Relaxed crystal structures

Ag2TeO3 (P21/c), relaxed in HSE06:
{"group": "P2_1/c", "cell": {"a": 4.984, "b": 10.821, "c": 7.171, "beta": 91.58}, "sites": [["Ag", "4e", 0.2469, 0.0695, 0.3788], ["Ag", "4e", 0.2492, 0.7713, 0.8531], ["Te", "4e", 0.2453, 0.1043, 0.8651], ["O", "4e", 0.1293, 0.6159, 0.6206], ["O", "4e", 0.2541, 0.5161, 0.1782], ["O", "4e", 0.2868, 0.2433, 0.7128]]}

Ag2SeO3 (P21/c), relaxed in HSE06:
{"group": "P2_1/c", "cell": {"a": 4.946, "b": 10.451, "c": 7.189, "beta": 89.82}, "sites": [["Ag", "4e", 0.2441, 0.0701, 0.3726], ["Ag", "4e", 0.2411, 0.7675, 0.88], ["Se", "4e", 0.2341, 0.1051, 0.8402], ["O", "4e", 0.1085, 0.6176, 0.6417], ["O", "4e", 0.2593, 0.5152, 0.1819], ["O", "4e", 0.2986, 0.2348, 0.7048]]}

Na2CeO3 (C2/c), relaxed in HSE06:
{"group": "C2/c", "cell": {"a": 5.98, "b": 10.387, "c": 11.196, "beta": 100.56}, "sites": [["Na", "8f", 0.237, 0.0787, -0.0004], ["Na", "4d", 0.25, 0.25, 0.5], ["Na", "4e", 0, 0.0854, 0.25], ["Ce", "4e", 0, 0.4186, 0.25], ["Ce", "4e", 0, 0.7511, 0.25], ["O", "8f", 0.1473, 0.2687, 0.1432], ["O", "8f", 0.0974, 0.5846, 0.143], ["O", "8f", 0.1446, 0.9019, 0.1395]]}
